Relaxed surfaces of BaCr2O4 (Pmmn)

Miller indices refer to the conventional cell with roughly a = 5.9 Å, b = 12.3 Å, c = 5.1 Å. A slab's termination, or an adsorbate's site, needn't be the most stable one. Unless it was free, the lattice is the bulk crystal's, which may come from another functional.

A (010) slab with Ba2Cr8 beyond the crystal's formula (6 Ba, 16 Cr and 16 O atoms), relaxed in r2SCAN:
38
Lattice="5.1582 0 0 0 5.9035 0 0 0 34.4133" pbc="T T F"
Cr 2.843 2.666 7.931
Cr 0.261 3.877 8.038
Cr 0.252 1.03 8.383
Cr 2.817 5.534 8.355
Ba 2.827 1.895 11.075
Ba 0.024 4.793 11.161
O 4.1 0.325 13.119
O 4.098 3.241 13.114
O 1.535 1.736 13.209
O 1.53 4.688 13.152
Cr 3.23 4.735 14.133
Cr 0.663 0.268 14.207
Cr 3.254 1.78 14.25
Cr 0.654 3.214 14.197
O 4.95 4.693 15.188
O 2.383 0.285 15.272
O 4.943 1.74 15.259
O 2.378 3.269 15.266
Ba 1.347 1.78 17.279
Ba 3.527 4.729 17.279
O 2.382 0.278 19.284
O 4.943 1.731 19.298
O 2.378 3.262 19.291
O 4.949 4.684 19.369
Cr 0.663 0.26 20.35
Cr 3.253 1.772 20.308
Cr 0.653 3.206 20.36
Cr 3.229 4.727 20.424
O 1.535 1.729 21.348
O 4.099 0.316 21.438
O 4.097 3.232 21.443
O 1.53 4.68 21.405
Ba 0.024 4.778 23.396
Ba 2.827 1.878 23.483
Cr 0.252 1.018 26.174
Cr 2.817 5.522 26.202
Cr 0.261 3.864 26.518
Cr 2.843 2.654 26.628

A (010) slab with Ba2Cr8 beyond the crystal's formula (6 Ba, 16 Cr and 16 O atoms), relaxed in r2SCAN:
38
Lattice="5.1582 0 0 0 5.9035 0 0 0 34.4133" pbc="T T F"
Cr 3.191 2.626 7.933
Cr 0.613 3.865 8.061
Cr 0.535 0.999 8.346
Cr 3.107 5.515 8.31
Ba 2.746 1.889 11.077
Ba 5.1 4.792 11.158
O 4.014 0.324 13.119
O 4.011 3.24 13.114
O 1.45 1.737 13.209
O 1.442 4.688 13.152
Cr 3.143 4.736 14.132
Cr 0.577 0.268 14.207
Cr 0.567 3.214 14.197
Cr 3.167 1.781 14.251
O 4.863 4.693 15.188
O 2.297 0.285 15.273
O 4.857 1.74 15.259
O 2.292 3.27 15.266
Ba 1.261 1.784 17.279
Ba 3.441 4.734 17.279
O 2.297 0.286 19.284
O 4.857 1.74 19.298
O 2.292 3.27 19.291
O 4.863 4.693 19.369
Cr 3.167 1.781 20.306
Cr 0.577 0.269 20.35
Cr 0.567 3.214 20.36
Cr 3.143 4.736 20.425
O 1.45 1.737 21.348
O 4.014 0.324 21.438
O 4.011 3.241 21.443
O 1.442 4.689 21.405
Ba 5.1 4.792 23.399
Ba 2.746 1.889 23.479
Cr 0.54 1.002 26.211
Cr 3.112 5.52 26.249
Cr 0.619 3.87 26.495
Cr 3.197 2.631 26.623

A (010) slab with Cr8 beyond the crystal's formula (6 Ba, 20 Cr and 24 O atoms), relaxed in r2SCAN:
50
Lattice="5.1582 0 0 0 5.9035 0 0 0 40.576" pbc="T T F"
Cr 2.649 4.85 7.794
Cr 0.069 3.396 8.047
Cr 0.07 0.398 8.15
Cr 2.649 1.902 8.083
Ba 2.633 4.399 11.224
O 4.293 1.379 13.121
O 1.754 2.958 13.121
O 4.276 4.381 13.148
O 1.744 5.835 13.117
Cr 2.614 1.439 14.042
Cr 0.013 2.875 14.101
Cr 0.008 5.867 14.088
Cr 2.581 4.398 14.26
O 0.882 1.402 15.1
O 3.451 2.877 15.218
O 0.855 4.382 15.187
O 3.467 5.899 15.225
Ba 2.289 1.426 17.212
Ba 4.486 4.377 17.215
O 3.438 2.871 19.22
O 0.877 4.326 19.237
O 3.441 5.858 19.225
O 0.868 1.376 19.305
Cr 2.57 4.368 20.234
Cr 5.155 2.852 20.293
Cr 0.005 5.803 20.299
Cr 2.59 1.416 20.358
O 4.292 4.328 21.287
O 4.283 1.375 21.355
O 1.719 2.906 21.367
O 1.722 5.822 21.371
Ba 0.674 1.422 23.377
Ba 2.871 4.375 23.38
O 4.305 1.424 25.405
O 1.694 2.942 25.367
O 1.709 5.824 25.374
O 4.278 4.349 25.492
Cr 2.58 1.441 26.332
Cr 5.152 2.91 26.504
Cr 2.546 4.385 26.55
Cr 5.147 5.821 26.49
O 0.885 1.424 27.444
O 3.406 0.001 27.471
O 3.416 2.878 27.475
O 0.867 4.325 27.471
Ba 2.527 1.442 29.368
Cr 5.092 3.353 32.441
Cr 5.092 0.447 32.544
Cr 2.513 4.856 32.509
Cr 2.512 1.901 32.797

A (010) slab with Cr8 beyond the crystal's formula (6 Ba, 20 Cr and 24 O atoms), relaxed in r2SCAN:
50
Lattice="5.1582 0 0 0 5.9035 0 0 0 40.576" pbc="T T F"
Cr 2.655 4.927 7.786
Cr 2.655 1.974 8.065
Cr 0.076 3.392 8.052
Cr 0.076 0.396 8.169
Ba 2.634 4.38 11.216
O 4.296 1.377 13.121
O 1.748 2.945 13.122
O 4.269 4.356 13.149
O 1.747 5.814 13.121
Cr 2.61 1.424 14.043
Cr 0.009 2.859 14.099
Cr 0.008 5.849 14.091
Cr 2.579 4.379 14.261
O 0.876 1.395 15.104
O 3.454 2.866 15.22
O 0.859 4.355 15.191
O 3.461 5.88 15.226
Ba 2.288 1.419 17.205
Ba 4.487 4.369 17.21
O 3.438 2.867 19.222
O 0.877 4.323 19.239
O 3.442 5.853 19.226
O 0.868 1.373 19.306
Cr 2.571 4.364 20.234
Cr 5.156 2.849 20.293
Cr 0.005 5.8 20.299
Cr 2.59 1.412 20.357
O 4.293 4.324 21.286
O 4.284 1.371 21.352
O 1.719 2.902 21.366
O 1.723 5.819 21.37
Ba 0.674 1.418 23.382
Ba 2.873 4.371 23.387
O 4.302 1.405 25.401
O 1.7 2.93 25.366
O 1.707 5.82 25.372
O 4.285 4.349 25.488
Cr 2.583 1.429 26.331
Cr 5.153 2.899 26.501
Cr 2.551 4.378 26.548
Cr 5.152 5.813 26.493
O 0.892 1.407 27.442
O 3.414 2.864 27.471
O 0.865 4.331 27.471
O 3.413 5.899 27.47
Ba 2.527 1.432 29.375
Cr 5.081 3.376 32.42
Cr 5.081 0.469 32.541
Cr 2.502 4.954 32.53
Cr 2.502 2.004 32.804

A (010) slab with Ba4Cr12 beyond the crystal's formula (12 Ba, 28 Cr and 32 O atoms), relaxed in r2SCAN:
72
Lattice="5.1582 0 0 0 11.8071 0 0 0 34.4133" pbc="T T F"
Cr 2.082 3.253 7.854
Cr 4.655 4.287 7.939
Cr 2.065 0.607 8.304
Cr 4.663 6.939 8.293
Cr 4.661 1.791 8.506
Cr 2.065 5.746 8.527
Ba 2.155 8.262 11.005
Ba 2.148 2.436 11.067
Ba 4.54 5.232 11.136
Ba 4.532 11.194 11.082
O 3.438 9.595 13.04
O 3.447 0.774 13.073
O 3.449 3.69 13.099
O 0.882 5.128 13.127
O 3.444 6.676 13.074
O 0.891 8.083 13.143
O 0.859 11.046 13.089
O 0.878 2.189 13.19
Cr 2.58 5.189 14.101
Cr 5.153 9.565 14.128
Cr 2.569 11.084 14.071
Cr 0.005 0.712 14.165
Cr 2.601 2.224 14.222
Cr 0.002 3.664 14.177
Cr 0.013 6.624 14.16
Cr 2.601 8.136 14.192
O 4.286 11.032 15.129
O 1.729 0.72 15.229
O 4.289 2.18 15.23
O 1.731 3.717 15.238
O 4.302 5.155 15.156
O 1.73 6.65 15.228
O 4.292 8.099 15.201
O 1.718 9.622 15.203
Ba 0.705 2.221 17.234
Ba 2.866 5.189 17.234
Ba 0.684 8.145 17.234
Ba 2.88 11.075 17.234
O 1.729 0.72 19.239
O 4.288 2.18 19.238
O 1.731 3.717 19.23
O 1.73 6.649 19.24
O 4.302 5.155 19.311
O 4.292 8.099 19.266
O 1.718 9.622 19.264
O 4.286 11.032 19.339
Cr 2.601 2.224 20.246
Cr 0.005 0.712 20.303
Cr 0.002 3.663 20.29
Cr 0.013 6.624 20.307
Cr 2.601 8.136 20.275
Cr 5.153 9.565 20.34
Cr 2.58 5.189 20.367
Cr 2.569 11.084 20.396
O 0.878 2.188 21.278
O 0.882 5.128 21.341
O 0.891 8.083 21.325
O 3.447 0.774 21.395
O 3.449 3.69 21.369
O 3.444 6.676 21.394
O 3.438 9.595 21.427
O 0.859 11.046 21.379
Ba 4.539 5.232 23.332
Ba 2.148 2.436 23.401
Ba 4.532 11.195 23.386
Ba 2.155 8.262 23.462
Cr 2.065 5.747 25.941
Cr 4.661 1.792 25.963
Cr 2.066 0.608 26.164
Cr 4.663 6.939 26.175
Cr 4.655 4.288 26.529
Cr 2.082 3.254 26.614

A (010) slab (8 Ba, 16 Cr and 32 O atoms), relaxed in r2SCAN:
56
Lattice="5.9035 0 0 0 10.3164 0 0 0 28.1254" pbc="T T F"
Ba 1.453 0.926 8.224
Ba 4.409 6.107 8.21
O 0.001 1.812 9.929
O 2.91 1.811 9.93
O 4.377 4.424 9.927
O 2.943 6.972 9.922
O 5.875 6.965 9.926
O 1.416 4.39 9.998
O 1.425 9.573 9.955
O 4.372 9.563 9.956
Cr 4.412 2.692 10.893
Cr 4.414 7.876 10.943
Cr 2.929 0.097 10.995
Cr 5.823 0.096 10.995
Cr 1.46 2.704 11.013
Cr 2.882 5.261 10.996
Cr 5.87 5.252 11.001
Cr 1.462 7.837 10.957
O 1.426 0.985 12.035
O 4.375 0.982 11.984
O 2.954 3.544 12.04
O 5.862 3.54 12.049
O 4.38 6.123 11.994
O 1.42 6.159 12.025
O 2.935 8.698 12.043
O 5.884 8.699 12.041
Ba 1.458 9.752 14.047
Ba 4.414 2.413 14.056
Ba 1.458 4.593 14.069
Ba 4.414 7.571 14.061
O 1.419 1.001 16.091
O 4.379 0.964 16.122
O 2.934 3.54 16.074
O 5.883 3.54 16.075
O 1.424 6.142 16.082
O 4.374 6.14 16.132
O 2.953 8.702 16.076
O 5.861 8.698 16.067
Cr 2.88 0.102 17.12
Cr 5.869 0.093 17.115
Cr 2.928 5.255 17.121
Cr 5.821 5.254 17.121
Cr 1.458 7.862 17.104
Cr 1.461 2.678 17.159
Cr 4.413 2.717 17.174
Cr 4.411 7.85 17.223
O 1.415 9.548 18.118
O 2.942 1.813 18.194
O 5.874 1.806 18.19
O 1.423 4.415 18.162
O 4.371 4.404 18.161
O 0 6.969 18.187
O 2.909 6.969 18.186
O 4.376 9.582 18.189
Ba 4.408 0.948 19.906
Ba 1.452 6.084 19.893

A (010) slab with Ba4O4 beyond the crystal's formula (12 Ba, 16 Cr and 36 O atoms), relaxed in r2SCAN:
64
Lattice="5.9035 0 0 0 10.3164 0 0 0 32.146" pbc="T T F"
O 2.006 5.664 9.061
O 4.962 8.18 9.054
Ba 5.48 5.885 9.691
Ba 2.532 7.952 9.746
Ba 5.548 10.266 10.008
Ba 2.554 3.558 10.056
O 2.693 1.719 11.91
O 5.659 1.698 11.949
O 4.155 4.317 11.883
O 1.175 9.437 11.922
O 4.145 9.463 11.926
O 1.182 4.29 11.961
O 2.72 6.883 11.985
O 5.683 6.869 11.988
Cr 2.663 0.018 12.945
Cr 4.189 2.581 12.918
Cr 4.2 7.753 12.949
Cr 1.218 2.561 13.004
Cr 2.68 5.182 12.993
Cr 5.619 5.158 13.007
Cr 1.234 7.734 13.022
Cr 5.61 0.004 13.054
O 1.195 0.877 14.038
O 4.125 0.871 13.991
O 2.718 3.445 14.03
O 4.154 6.018 14.008
O 2.725 8.623 14.04
O 5.638 3.431 14.054
O 1.203 6.033 14.051
O 5.656 8.609 14.084
Ba 4.175 2.326 16.066
Ba 1.239 4.469 16.069
Ba 4.183 7.48 16.067
Ba 1.276 9.647 16.072
O 1.202 0.878 18.108
O 4.132 0.86 18.139
O 2.718 3.438 18.106
O 5.652 3.424 18.083
O 1.193 6.029 18.086
O 4.143 6.01 18.123
O 2.715 8.62 18.099
O 5.64 8.607 18.052
Cr 5.612 0 19.086
Cr 1.228 2.56 19.147
Cr 2.673 5.175 19.143
Cr 5.613 5.152 19.127
Cr 1.218 7.732 19.116
Cr 2.671 0.013 19.194
Cr 4.2 2.571 19.206
Cr 4.183 7.744 19.183
O 2.685 6.878 20.145
O 5.65 6.86 20.143
O 2.71 1.715 20.23
O 5.671 1.694 20.188
O 1.184 4.302 20.211
O 4.161 4.297 20.222
O 1.183 9.445 20.191
O 4.154 9.441 20.241
Ba 2.672 3.553 22.081
Ba 5.657 10.268 22.13
Ba 5.645 5.873 22.448
Ba 2.691 7.947 22.396
O 3.212 5.659 23.078
O 0.259 8.167 23.09

A (010) slab with Ba4O4 beyond the crystal's formula (12 Ba, 16 Cr and 36 O atoms), relaxed in r2SCAN:
64
Lattice="7.8396 0 0 1.0517 7.7687 0 0 0 32.146" pbc="T T F"
O 5.334 1.953 9.028
O 1.578 4.444 9.005
Ba 3.019 2.539 9.776
Ba 7.211 3.487 9.895
Ba 2.565 6.312 9.98
Ba 6.976 7.67 9.966
O 1.761 0.323 11.94
O 6.798 1.323 11.925
O 3.418 5.158 11.945
O 8.424 6.151 11.855
O 5.595 7.145 11.939
O 3.954 2.259 12.041
O 1.153 3.202 11.962
O 6.181 4.193 12.039
Cr 1.706 4.849 12.931
Cr 5.109 1.008 12.982
Cr 2.261 1.926 13.029
Cr 4.498 3.875 13.029
Cr 6.726 5.83 12.986
Cr 3.959 6.818 13.017
Cr 1.116 7.761 12.97
Cr 7.342 2.911 13.067
O 2.798 3.56 14.02
O 2.254 6.473 14.029
O 7.289 7.439 13.984
O 3.447 0.656 14.089
O 0.573 1.594 14.067
O 5.647 2.594 14.111
O 7.889 4.568 14.057
O 5.049 5.533 14.051
Ba 1.653 0.441 16.066
Ba 5.328 0.766 16.093
Ba 6.072 4.379 16.089
Ba 1.878 4.666 16.088
O 3.438 0.65 18.085
O 0.559 1.612 18.065
O 5.627 2.593 18.088
O 7.88 4.569 18.109
O 5.035 5.492 18.135
O 2.252 6.465 18.098
O 2.803 3.575 18.165
O 7.249 7.428 18.187
Cr 2.24 1.935 19.118
Cr 7.338 2.927 19.094
Cr 3.947 6.784 19.136
Cr 1.108 7.748 19.137
Cr 5.086 0.985 19.224
Cr 4.487 3.874 19.167
Cr 6.71 5.816 19.206
Cr 1.709 4.885 19.251
O 1.742 0.292 20.121
O 6.798 1.323 20.208
O 3.893 2.236 20.168
O 1.147 3.243 20.223
O 6.179 4.164 20.176
O 8.395 6.145 20.248
O 3.401 5.186 20.283
O 5.615 7.136 20.267
Ba 2.981 3.247 22.184
Ba 7.74 7.597 22.232
Ba 6.992 3.062 22.29
Ba 3.935 7.674 22.284
O 0.995 1.476 22.916
O 4.891 1.531 22.905

A (010) slab with Ba2 beyond the crystal's formula (10 Ba, 16 Cr and 32 O atoms), relaxed in r2SCAN:
58
Lattice="5.1582 0 0 0 11.8071 0 0 0 28.1254" pbc="T T F"
Ba 2.354 1.046 8.013
Ba 4.443 4.673 8.038
Ba 1.738 8.622 8.086
O 3.451 0.002 9.947
O 3.449 2.914 9.863
O 0.859 4.379 9.93
O 3.438 8.811 9.938
O 0.911 10.258 9.885
O 0.92 1.425 9.96
O 3.47 5.889 9.959
O 0.894 7.308 9.983
Cr 2.572 4.401 10.921
Cr 2.598 10.316 10.932
Cr 0.028 11.734 10.937
Cr 0.008 2.886 10.956
Cr 0.023 5.846 11.021
Cr 2.612 7.347 11.033
Cr 5.157 8.804 10.975
Cr 2.615 1.468 11.057
O 4.32 1.41 12.02
O 1.722 2.95 12.05
O 4.297 4.347 11.97
O 1.728 8.848 12.048
O 4.325 10.285 11.97
O 1.738 11.776 12.049
O 1.741 5.85 12.072
O 4.301 7.33 12.056
Ba 0.699 1.46 14.052
Ba 2.884 4.406 14.07
Ba 0.699 7.364 14.073
Ba 2.885 10.309 14.055
O 4.301 1.427 16.069
O 1.728 2.944 16.077
O 1.739 5.873 16.076
O 4.32 7.314 16.105
O 1.722 8.854 16.075
O 1.741 11.754 16.053
O 4.325 4.382 16.155
O 4.297 10.251 16.155
Cr 2.612 1.443 17.092
Cr 5.157 2.901 17.15
Cr 2.615 7.372 17.068
Cr 0.023 11.75 17.104
Cr 2.598 4.413 17.193
Cr 0.029 5.831 17.188
Cr 0.008 8.79 17.169
Cr 2.572 10.305 17.204
O 0.894 1.405 18.142
O 3.438 2.908 18.187
O 0.911 4.354 18.24
O 3.451 5.906 18.178
O 0.92 7.329 18.165
O 0.859 10.283 18.195
O 3.47 11.793 18.166
O 3.449 8.818 18.263
Ba 1.738 2.72 20.039
Ba 2.355 6.952 20.112
Ba 4.444 10.578 20.088
